Relaxed structures from a DFT study of perovskite SrTiO3; (111) film at -1% biaxial strain

They can include metastable forms, forms that only their symmetry keeps from distorting, and reference structures, such as a clean host or a free molecule. Many lattices were held, and may come from another functional. Learned potentials proposed many of the starting structures, and made any amorphous part.

A crystal, started in the perovskite structure (SrTiO3), loosely relaxed in PBEsol while clamped as a (111) film:
{"group": "Cm", "cell": {"a": 9.44, "b": 5.45, "c": 5.52, "beta": 125.0}, "sites": [["O", "2a", 0.0007, 0, 0.533], ["O", "2a", 0.0009, 0.5, 0.9618], ["O", "4b", 0.2328, 0.25, 0.4795], ["O", "4b", 0.269, 0.2496, 0.0159], ["Sr", "2a", 0.4986, 0, 0.4921], ["Sr", "2a", 0.4999, 0.5, 0.9942], ["Ti", "2a", 0.2484, 0, 0.7409], ["Ti", "2a", 0.2489, 0.5, 0.2409]]}

A crystal, started in the perovskite structure (12 O, 4 Sr and 4 Ti atoms), relaxed in PBEsol while clamped as a (111) film:
20
Lattice="3.8849 3.8872 0.0597 3.8538 -3.8538 0 -0.031 -0.0334 -7.7673" pbc="T T T"
O 1.748 -0.009 -5.882
O 3.864 1.761 -5.865
Ti 5.754 -1.953 -5.8
Ti 5.773 1.914 -5.77
O 3.85 -1.76 -5.745
O 5.967 0.009 -5.728
O 1.851 -1.873 -3.893
Sr 3.845 -0.014 -3.858
O 2.013 1.877 -3.863
Sr 3.857 3.859 -3.828
O 3.864 -2.092 -2.011
O 5.633 0.024 -1.969
O 2.113 0.009 -1.874
Ti 1.919 1.914 -1.916
Ti 5.785 1.934 -1.886
O 3.881 2.127 -1.832
O 2.013 -1.977 -0.009
O 5.736 -1.84 0.02
Sr 3.857 0.005 0.026
Sr 3.876 3.874 0.056

A crystal, started in the perovskite structure (SrTiO3), relaxed in r2SCAN+rVV10 while clamped as a (111) film:
{"group": "C2/c", "cell": {"a": 9.451, "b": 5.457, "c": 5.506, "beta": 124.69}, "sites": [["O", "4e", 0, 0.2353, 0.25], ["O", "8f", 0.2426, 0.4826, 0.2253], ["Sr", "4e", 0, 0.2505, 0.75], ["Ti", "4d", 0.25, 0.25, 0.5]]}

A crystal, started in the perovskite structure (SrTiO3), relaxed in LDA while clamped as a (111) film:
{"group": "P-1", "cell": {"a": 5.395, "b": 5.395, "c": 5.441, "alpha": 60.64, "beta": 60.63, "gamma": 60.0}, "sites": [["O", "2i", 0.2163, 0.7673, 0.2835], ["O", "2i", 0.2658, 0.7148, 0.7849], ["O", "2i", 0.268, 0.232, 0.7485], ["Sr", "2i", 0.2495, 0.2504, 0.2502], ["Ti", "1a", 0, 0, 0], ["Ti", "1h", 0.5, 0.5, 0.5]]}
